Relaxed structures: Fddd BaAu2P4(001) on Fm-3m TmN(100)

3 cells of BaAu2P4(001) on 8 of TmN(100), with [100] along [011]; the film is strained by +3.6% and +1.3% in the plane and −2.6% along its normal. The learned potential PET-MAD placed the film on the substrate, for up to three pairs of terminations. DFT then relaxed up to 6 Å on each side of the interface, with the rest of the substrate held and the rest of the film rigid, and the same atoms of each slab alone.

The interface (30 Au, 15 Ba, 80 N, 60 P and 80 Tm atoms), relaxed in r2SCAN+rVV10:
265
Lattice="-6.755 0 0 -3.3775 -13.5099 0 0 0 64" pbc="T T F"
Tm -8.444 -11.823 7.567
Tm -5.066 -11.823 7.567
N -6.758 -10.135 7.619
N -3.381 -10.135 7.619
Tm -8.444 -8.445 7.567
Tm -5.066 -8.445 7.567
N -6.758 -6.757 7.619
N -3.381 -6.757 7.619
Tm -5.066 -5.068 7.567
Tm -1.689 -5.068 7.567
N -6.758 -3.38 7.619
N -3.381 -3.38 7.619
Tm -5.066 -1.691 7.567
Tm -1.689 -1.691 7.567
N -3.381 -0.002 7.619
N -0.003 -0.002 7.619
N -8.447 -11.82 9.969
N -5.069 -11.82 9.969
Tm -6.753 -10.133 9.988
Tm -3.376 -10.133 9.988
N -8.447 -8.443 9.969
N -5.069 -8.443 9.969
Tm -6.754 -6.756 9.988
Tm -3.376 -6.756 9.988
N -5.069 -5.066 9.969
N -1.692 -5.066 9.969
Tm -6.754 -3.378 9.988
Tm -3.376 -3.378 9.988
N -5.069 -1.688 9.969
N -1.692 -1.688 9.969
Tm -6.753 -0.001 9.988
Tm -3.376 -0.001 9.988
Tm -8.444 -11.821 12.48
Tm -5.066 -11.821 12.48
N -6.755 -10.132 12.48
N -3.377 -10.132 12.48
Tm -8.444 -8.444 12.48
Tm -5.066 -8.444 12.48
N -6.755 -6.755 12.48
N -3.377 -6.755 12.48
Tm -5.066 -5.066 12.48
Tm -1.689 -5.066 12.48
N -6.755 -3.377 12.48
N -3.377 -3.377 12.48
Tm -5.066 -1.689 12.48
Tm -1.689 -1.689 12.48
N -3.377 0 12.48
N 0 0 12.48
N -8.444 -11.821 14.868
N -5.066 -11.821 14.868
Tm -6.755 -10.132 14.868
Tm -3.377 -10.132 14.868
N -8.444 -8.444 14.868
N -5.066 -8.444 14.868
Tm -6.755 -6.755 14.868
Tm -3.377 -6.755 14.868
N -5.066 -5.066 14.868
N -1.689 -5.066 14.868
Tm -6.755 -3.377 14.868
Tm -3.377 -3.377 14.868
N -5.066 -1.689 14.868
N -1.689 -1.689 14.868
Tm -3.377 0 14.868
Tm 0 0 14.868
Tm -8.444 -11.821 17.256
Tm -5.066 -11.821 17.256
N -6.755 -10.132 17.256
N -3.377 -10.132 17.256
Tm -8.444 -8.444 17.256
Tm -5.066 -8.444 17.256
N -6.755 -6.755 17.256
N -3.377 -6.755 17.256
Tm -5.066 -5.066 17.256
Tm -1.689 -5.066 17.256
N -6.755 -3.377 17.256
N -3.377 -3.377 17.256
Tm -5.066 -1.689 17.256
Tm -1.689 -1.689 17.256
N -3.377 0 17.256
N 0 0 17.256
N -8.444 -11.821 19.644
N -5.066 -11.821 19.644
Tm -6.755 -10.132 19.644
Tm -3.377 -10.132 19.644
N -8.444 -8.444 19.644
N -5.066 -8.444 19.644
Tm -6.755 -6.755 19.644
Tm -3.377 -6.755 19.644
N -5.066 -5.066 19.644
N -1.689 -5.066 19.644
Tm -6.755 -3.377 19.644
Tm -3.377 -3.377 19.644
N -5.066 -1.689 19.644
N -1.689 -1.689 19.644
Tm -3.377 0 19.644
Tm 0 0 19.644
Tm -8.444 -11.821 22.032
Tm -5.066 -11.821 22.032
N -6.755 -10.132 22.032
N -3.377 -10.132 22.032
Tm -8.444 -8.444 22.032
Tm -5.066 -8.444 22.032
N -6.755 -6.755 22.032
N -3.377 -6.755 22.032
Tm -5.066 -5.066 22.032
Tm -1.689 -5.066 22.032
N -6.755 -3.377 22.032
N -3.377 -3.377 22.032
Tm -5.066 -1.689 22.032
Tm -1.689 -1.689 22.032
N -3.377 0 22.032
N 0 0 22.032
N -8.444 -11.821 24.421
N -5.066 -11.821 24.421
Tm -6.755 -10.132 24.421
Tm -3.377 -10.132 24.421
N -8.444 -8.444 24.421
N -5.066 -8.444 24.421
Tm -6.755 -6.755 24.421
Tm -3.377 -6.755 24.421
N -5.066 -5.066 24.421
N -1.689 -5.066 24.421
Tm -6.755 -3.377 24.421
Tm -3.377 -3.377 24.421
N -5.066 -1.689 24.421
N -1.689 -1.689 24.421
Tm -3.377 0 24.421
Tm 0 0 24.421
Tm -8.433 -11.816 26.816
Tm -5.077 -11.821 26.808
N -6.736 -10.146 26.82
N -3.394 -10.145 26.812
Tm -5.05 -8.462 26.785
Tm -8.452 -8.427 26.789
N -6.776 -6.734 26.826
N -3.352 -6.736 26.82
Tm -5.06 -5.081 26.821
Tm -1.692 -5.068 26.814
N -6.764 -3.392 26.846
N -3.37 -3.382 26.843
Tm -5.047 -1.688 26.777
Tm -1.713 -1.692 26.819
N -3.38 -0.005 26.826
N -0.006 -0.003 26.814
N -8.447 -8.501 29.02
N -5.062 -8.355 28.999
N -8.409 -11.788 29.103
N -5.044 -11.824 29.137
N -5.071 -5.079 29.125
N -5.087 -1.71 29.059
N -1.683 -1.673 29.136
Tm -6.737 -0.092 29.068
Tm -6.789 -10.076 29.164
Tm -3.332 -10.084 29.206
Tm -6.696 -6.819 29.157
Tm -3.413 -6.814 29.235
N -1.721 -5.02 29.22
Tm -6.691 -3.35 29.176
Tm -3.435 -3.328 29.195
Tm -3.452 -0.039 29.318
P -5.01 -11.899 30.886
P -1.54 -4.956 30.961
Au -9.521 -12.574 31.592
Au -6.821 -8.46 31.749
P -4.933 -9.928 31.818
P -1.924 -6.878 31.916
Au -3.234 -3.737 32.143
P -4.273 -0.235 32.376
P -4.923 -2.248 32.978
Ba -1.457 -0.985 33.111
Ba -5.969 -5.731 33.368
Ba -9.019 -10.103 33.636
P -5.204 -11.27 35.144
P -2.66 -4.726 35.132
P -5.998 -9.2 35.155
P -1.903 -6.794 35.193
P -5.406 -2.197 35.227
P -5.949 -0.08 35.218
Au -7.2 -12.542 35.298
Au -4.002 -7.926 35.382
Au -7.419 -3.462 35.373
Au -9.005 -10.224 36.966
Au -5.627 -5.721 36.966
Au -2.25 -1.217 36.966
P -4.285 -11.435 37.166
P -6.961 -9.025 37.166
P -7.663 -6.931 37.166
P -3.583 -4.521 37.166
P -4.286 -2.428 37.166
P -0.206 -0.018 37.166
Ba -7.313 -12.479 38.839
Ba -3.936 -7.975 38.839
Ba -7.313 -3.472 38.839
P -3.566 -11.443 40.503
P -7.67 -9.016 40.499
P -6.943 -6.939 40.503
P -4.292 -4.513 40.499
P -3.566 -2.436 40.503
P -0.915 -0.009 40.499
Au -5.617 -10.229 40.696
Au -2.24 -5.726 40.696
Au -5.617 -1.223 40.696
Au -7.306 -12.483 42.301
Au -3.929 -7.979 42.301
Au -7.306 -3.476 42.301
P -9.356 -11.268 42.494
P -8.632 -9.191 42.493
P -5.978 -6.765 42.494
P -5.255 -4.688 42.493
P -2.601 -2.261 42.494
P -1.877 -0.184 42.493
Ba -5.623 -10.23 44.163
Ba -2.246 -5.727 44.163
Ba -5.623 -1.224 44.163
P -8.649 -11.279 45.828
P -2.591 -9.182 45.83
P -5.272 -6.775 45.828
P -5.969 -4.679 45.83
P -1.894 -2.272 45.828
P -2.591 -0.176 45.83
Au -3.936 -12.477 46.032
Au -7.313 -7.973 46.032
Au -3.936 -3.47 46.032
Au -5.627 -10.224 47.614
Au -2.25 -5.721 47.614
Au -5.627 -1.217 47.614
P -7.663 -11.435 47.814
P -3.583 -9.025 47.814
P -4.286 -6.931 47.814
P -6.961 -4.521 47.814
P -0.908 -2.428 47.814
P -3.583 -0.018 47.814
Ba -3.936 -12.479 49.486
Ba -7.313 -7.975 49.486
Ba -3.936 -3.472 49.486
P -4.292 -9.016 51.147
P -7.67 -4.513 51.147
P -4.292 -0.009 51.147
P -6.943 -11.443 51.151
P -3.566 -6.939 51.151
P -6.943 -2.436 51.151
Au -8.995 -10.229 51.344
Au -5.617 -5.726 51.344
Au -2.24 -1.223 51.344
Au -3.916 -12.494 52.9
Au -7.293 -7.991 52.9
Au -3.916 -3.488 52.9
P -5.941 -11.357 53.086
P -5.343 -9.255 53.125
P -2.564 -6.854 53.086
P -1.965 -4.752 53.125
P -5.941 -2.351 53.086
P -5.343 -0.248 53.125
Ba -8.603 -10.5 54.801
Ba -5.225 -5.997 54.801
Ba -1.848 -1.493 54.801
P -5.059 -9.301 55.616
P -1.681 -4.798 55.616
P -5.059 -0.295 55.616
Au -6.522 -12.468 56.149
Au -3.145 -7.964 56.149
Au -6.522 -3.461 56.149
P -4.558 -11.216 56.321
P -7.936 -6.713 56.321
P -4.558 -2.209 56.321

The strained slab of Fddd BaAu2P4(001) alone (30 Au, 15 Ba and 60 P atoms), relaxed in r2SCAN+rVV10:
105
Lattice="-6.755 0 0 -3.3775 -13.5099 0 0 0 38.4" pbc="T T F"
P -6.626 -0.223 6.695
Au -5.306 -12.638 6.833
P -6.704 -2.257 6.989
P -3.621 -6.556 7.686
Ba -6.663 -5.609 7.778
P -7.056 -11.467 7.856
Au -8.575 -8.037 8.173
Au -4.847 -3.064 8.19
P -6.618 -9.408 8.399
Ba -3.213 -10.849 8.468
P -3.026 -4.638 8.489
Ba -2.22 -1.288 9.133
P -5.906 -9.301 10.61
P -1.841 -6.862 10.624
P -5.278 -2.235 10.599
P -6.07 -0.19 10.584
Au -7.465 -12.437 10.726
P -5.35 -11.419 10.687
Au -3.938 -7.999 10.69
P -2.465 -4.773 10.678
Au -7.206 -3.564 10.813
Au -9.005 -10.257 12.399
Au -5.628 -5.754 12.399
Au -2.251 -1.251 12.399
P -4.287 -11.468 12.599
P -6.962 -9.058 12.599
P -7.664 -6.965 12.599
P -3.584 -4.555 12.599
P -4.287 -2.461 12.599
P -0.207 -0.052 12.599
Ba -7.314 -12.512 14.271
Ba -3.937 -8.009 14.271
Ba -7.314 -3.505 14.271
P -3.567 -11.476 15.936
P -7.671 -9.049 15.932
P -6.944 -6.973 15.936
P -4.293 -4.546 15.932
P -3.567 -2.47 15.936
P -0.916 -0.043 15.932
Au -5.618 -10.263 16.129
Au -2.241 -5.76 16.129
Au -5.618 -1.256 16.129
Au -7.307 -12.516 17.734
Au -3.93 -8.013 17.734
Au -7.307 -3.51 17.734
P -9.357 -11.301 17.927
P -8.633 -9.224 17.926
P -5.979 -6.798 17.927
P -5.256 -4.721 17.926
P -2.602 -2.295 17.927
P -1.878 -0.218 17.926
Ba -5.624 -10.264 19.596
Ba -2.247 -5.761 19.596
Ba -5.624 -1.257 19.596
P -8.65 -11.312 21.261
P -2.592 -9.216 21.263
P -5.273 -6.809 21.261
P -5.97 -4.713 21.263
P -1.895 -2.306 21.261
P -2.592 -0.209 21.263
Au -3.937 -12.51 21.465
Au -7.314 -8.007 21.465
Au -3.937 -3.503 21.465
Au -5.628 -10.257 23.047
Au -2.251 -5.754 23.047
Au -5.628 -1.251 23.047
P -7.664 -11.468 23.247
P -3.584 -9.058 23.247
P -4.287 -6.965 23.247
P -6.962 -4.555 23.247
P -0.909 -2.461 23.247
P -3.584 -0.052 23.247
Ba -3.937 -12.512 24.919
Ba -7.314 -8.009 24.919
Ba -3.937 -3.505 24.919
P -6.944 -11.476 26.584
P -4.293 -9.049 26.58
P -3.567 -6.973 26.584
P -7.671 -4.546 26.58
P -6.944 -2.47 26.584
P -4.293 -0.043 26.58
Au -8.996 -10.263 26.777
Au -5.618 -5.76 26.777
Au -2.241 -1.256 26.777
Au -3.917 -12.528 28.333
Au -7.294 -8.025 28.333
Au -3.917 -3.521 28.333
P -5.942 -11.391 28.519
P -2.565 -6.888 28.519
P -5.942 -2.384 28.519
P -5.344 -9.289 28.558
P -1.966 -4.785 28.558
P -5.344 -0.282 28.558
Ba -8.604 -10.534 30.234
Ba -5.226 -6.03 30.234
Ba -1.849 -1.527 30.234
P -5.06 -9.335 31.049
P -1.682 -4.832 31.049
P -5.06 -0.328 31.049
Au -6.523 -12.501 31.582
Au -3.146 -7.998 31.582
Au -6.523 -3.494 31.582
P -4.559 -11.249 31.753
P -7.937 -6.746 31.753
P -4.559 -2.243 31.753
